Relaxed structures: RaInO6I

In RaInO6I, every Ra atom was replaced by Ca, Sr or Ba. Each began in the structure of RaInO6I, and the atoms and the lattice relaxed within its symmetry.

RaInO6I (P312), relaxed in GAM (VASP):
{"group": "P312", "cell": {"a": 5.532, "c": 5.886}, "sites": [["I", "1f", "2/3", "1/3", 0.5], ["In", "1d", "1/3", "2/3", 0.5], ["O", "6l", 0.4019, 0.0395, 0.6878], ["Ra", "1a", 0, 0, 0]]}

RaInO6I (P312), relaxed in r2SCAN+D3(BJ)-ATM (our DFT code):
{"group": "P312", "cell": {"a": 5.449, "c": 5.84}, "sites": [["I", "1f", "2/3", "1/3", 0.5], ["In", "1d", "1/3", "2/3", 0.5], ["O", "6l", 0.3998, 0.0375, 0.6882], ["Ra", "1a", 0, 0, 0]]}

RaInO6I (P312), relaxed in B3LYP (our DFT code):
{"group": "P312", "cell": {"a": 5.509, "c": 5.913}, "sites": [["I", "1f", "2/3", "1/3", 0.5], ["In", "1d", "1/3", "2/3", 0.5], ["O", "6l", 0.4008, 0.0382, 0.6859], ["Ra", "1a", 0, 0, 0]]}

RaInO6I (P312), relaxed in HSE06 (VASP):
{"group": "P312", "cell": {"a": 5.448, "c": 5.845}, "sites": [["I", "1f", "2/3", "1/3", 0.5], ["In", "1d", "1/3", "2/3", 0.5], ["O", "6l", 0.401, 0.0398, 0.686], ["Ra", "1a", 0, 0, 0]]}

CaInO6I (P312), relaxed in PBEsol (our DFT code):
{"group": "P312", "cell": {"a": 5.357, "c": 4.93}, "sites": [["Ca", "1a", 0, 0, 0], ["I", "1f", "2/3", "1/3", 0.5], ["In", "1d", "1/3", "2/3", 0.5], ["O", "6l", 0.3812, 0.0365, 0.7197]]}

CaInO6I (P312), relaxed in GAM (VASP):
{"group": "P312", "cell": {"a": 5.422, "c": 5.003}, "sites": [["Ca", "1a", 0, 0, 0], ["I", "1f", "2/3", "1/3", 0.5], ["In", "1d", "1/3", "2/3", 0.5], ["O", "6l", 0.3844, 0.0393, 0.716]]}

CaInO6I (P312), relaxed in r2SCAN+D3(BJ)-ATM (our DFT code):
{"group": "P312", "cell": {"a": 5.349, "c": 4.906}, "sites": [["Ca", "1a", 0, 0, 0], ["I", "1f", "2/3", "1/3", 0.5], ["In", "1d", "1/3", "2/3", 0.5], ["O", "6l", 0.3823, 0.0377, 0.7186]]}

CaInO6I (P312), relaxed in B3LYP (our DFT code):
{"group": "P312", "cell": {"a": 5.402, "c": 5.002}, "sites": [["Ca", "1a", 0, 0, 0], ["I", "1f", "2/3", "1/3", 0.5], ["In", "1d", "1/3", "2/3", 0.5], ["O", "6l", 0.3834, 0.0381, 0.7147]]}

CaInO6I (P312), relaxed in HSE06 (VASP):
{"group": "P312", "cell": {"a": 5.347, "c": 4.967}, "sites": [["Ca", "1a", 0, 0, 0], ["I", "1f", "2/3", "1/3", 0.5], ["In", "1d", "1/3", "2/3", 0.5], ["O", "6l", 0.3846, 0.0398, 0.714]]}

SrInO6I (P312), relaxed in PBEsol (our DFT code):
{"group": "P312", "cell": {"a": 5.403, "c": 5.253}, "sites": [["I", "1f", "2/3", "1/3", 0.5], ["In", "1d", "1/3", "2/3", 0.5], ["O", "6l", 0.3889, 0.0366, 0.7082], ["Sr", "1a", 0, 0, 0]]}

SrInO6I (P312), relaxed in GAM (VASP):
{"group": "P312", "cell": {"a": 5.471, "c": 5.321}, "sites": [["I", "1f", "2/3", "1/3", 0.5], ["In", "1d", "1/3", "2/3", 0.5], ["O", "6l", 0.3922, 0.0394, 0.7049], ["Sr", "1a", 0, 0, 0]]}

SrInO6I (P312), relaxed in r2SCAN+D3(BJ)-ATM (our DFT code):
{"group": "P312", "cell": {"a": 5.395, "c": 5.242}, "sites": [["I", "1f", "2/3", "1/3", 0.5], ["In", "1d", "1/3", "2/3", 0.5], ["O", "6l", 0.3903, 0.0377, 0.7067], ["Sr", "1a", 0, 0, 0]]}

SrInO6I (P312), relaxed in B3LYP (our DFT code):
{"group": "P312", "cell": {"a": 5.45, "c": 5.33}, "sites": [["I", "1f", "2/3", "1/3", 0.5], ["In", "1d", "1/3", "2/3", 0.5], ["O", "6l", 0.3911, 0.0383, 0.7034], ["Sr", "1a", 0, 0, 0]]}

SrInO6I (P312), relaxed in HSE06 (VASP):
{"group": "P312", "cell": {"a": 5.393, "c": 5.29}, "sites": [["I", "1f", "2/3", "1/3", 0.5], ["In", "1d", "1/3", "2/3", 0.5], ["O", "6l", 0.3919, 0.0399, 0.7028], ["Sr", "1a", 0, 0, 0]]}

BaInO6I (P312), relaxed in PBEsol (our DFT code):
{"group": "P312", "cell": {"a": 5.443, "c": 5.63}, "sites": [["Ba", "1a", 0, 0, 0], ["I", "1f", "2/3", "1/3", 0.5], ["In", "1d", "1/3", "2/3", 0.5], ["O", "6l", 0.3955, 0.0365, 0.696]]}

BaInO6I (P312), relaxed in GAM (VASP):
{"group": "P312", "cell": {"a": 5.513, "c": 5.698}, "sites": [["Ba", "1a", 0, 0, 0], ["I", "1f", "2/3", "1/3", 0.5], ["In", "1d", "1/3", "2/3", 0.5], ["O", "6l", 0.3989, 0.0395, 0.6932]]}

BaInO6I (P312), relaxed in r2SCAN+D3(BJ)-ATM (our DFT code):
{"group": "P312", "cell": {"a": 5.433, "c": 5.647}, "sites": [["Ba", "1a", 0, 0, 0], ["I", "1f", "2/3", "1/3", 0.5], ["In", "1d", "1/3", "2/3", 0.5], ["O", "6l", 0.3972, 0.0376, 0.6939]]}

BaInO6I (P312), relaxed in B3LYP (our DFT code):
{"group": "P312", "cell": {"a": 5.492, "c": 5.727}, "sites": [["Ba", "1a", 0, 0, 0], ["I", "1f", "2/3", "1/3", 0.5], ["In", "1d", "1/3", "2/3", 0.5], ["O", "6l", 0.3979, 0.0383, 0.6912]]}

BaInO6I (P312), relaxed in HSE06 (VASP):
{"group": "P312", "cell": {"a": 5.431, "c": 5.664}, "sites": [["Ba", "1a", 0, 0, 0], ["I", "1f", "2/3", "1/3", 0.5], ["In", "1d", "1/3", "2/3", 0.5], ["O", "6l", 0.3982, 0.0398, 0.6912]]}

SrInO6I (P312), held on the lattice of RaInO6I, relaxed in r2SCAN (our DFT code):
{"group": "P312", "cell": {"a": 5.458, "c": 5.866}, "sites": [["I", "1f", "2/3", "1/3", 0.5], ["In", "1d", "1/3", "2/3", 0.5], ["O", "6l", 0.3913, 0.0386, 0.6879], ["Sr", "1a", 0, 0, 0]]}

SrInO6I (P312), held on the lattice of RaInO6I, relaxed in PBEsol (our DFT code):
{"group": "P312", "cell": {"a": 5.459, "c": 5.808}, "sites": [["I", "1f", "2/3", "1/3", 0.5], ["In", "1d", "1/3", "2/3", 0.5], ["O", "6l", 0.3896, 0.0373, 0.6909], ["Sr", "1a", 0, 0, 0]]}

SrInO6I (P312), held on the lattice of RaInO6I, relaxed in GAM (VASP):
{"group": "P312", "cell": {"a": 5.531, "c": 5.887}, "sites": [["I", "1f", "2/3", "1/3", 0.5], ["In", "1d", "1/3", "2/3", 0.5], ["O", "6l", 0.3938, 0.0404, 0.6884], ["Sr", "1a", 0, 0, 0]]}

SrInO6I (P312), held on the lattice of RaInO6I, relaxed in r2SCAN+D3(BJ)-ATM (our DFT code):
{"group": "P312", "cell": {"a": 5.449, "c": 5.839}, "sites": [["I", "1f", "2/3", "1/3", 0.5], ["In", "1d", "1/3", "2/3", 0.5], ["O", "6l", 0.3909, 0.0385, 0.6887], ["Sr", "1a", 0, 0, 0]]}

SrInO6I (P312), held on the lattice of RaInO6I, relaxed in B3LYP (our DFT code):
{"group": "P312", "cell": {"a": 5.51, "c": 5.912}, "sites": [["I", "1f", "2/3", "1/3", 0.5], ["In", "1d", "1/3", "2/3", 0.5], ["O", "6l", 0.3931, 0.039, 0.6866], ["Sr", "1a", 0, 0, 0]]}

SrInO6I (P312), held on the lattice of RaInO6I, relaxed in HSE06 (VASP):
{"group": "P312", "cell": {"a": 5.449, "c": 5.846}, "sites": [["I", "1f", "2/3", "1/3", 0.5], ["In", "1d", "1/3", "2/3", 0.5], ["O", "6l", 0.3935, 0.0407, 0.6865], ["Sr", "1a", 0, 0, 0]]}
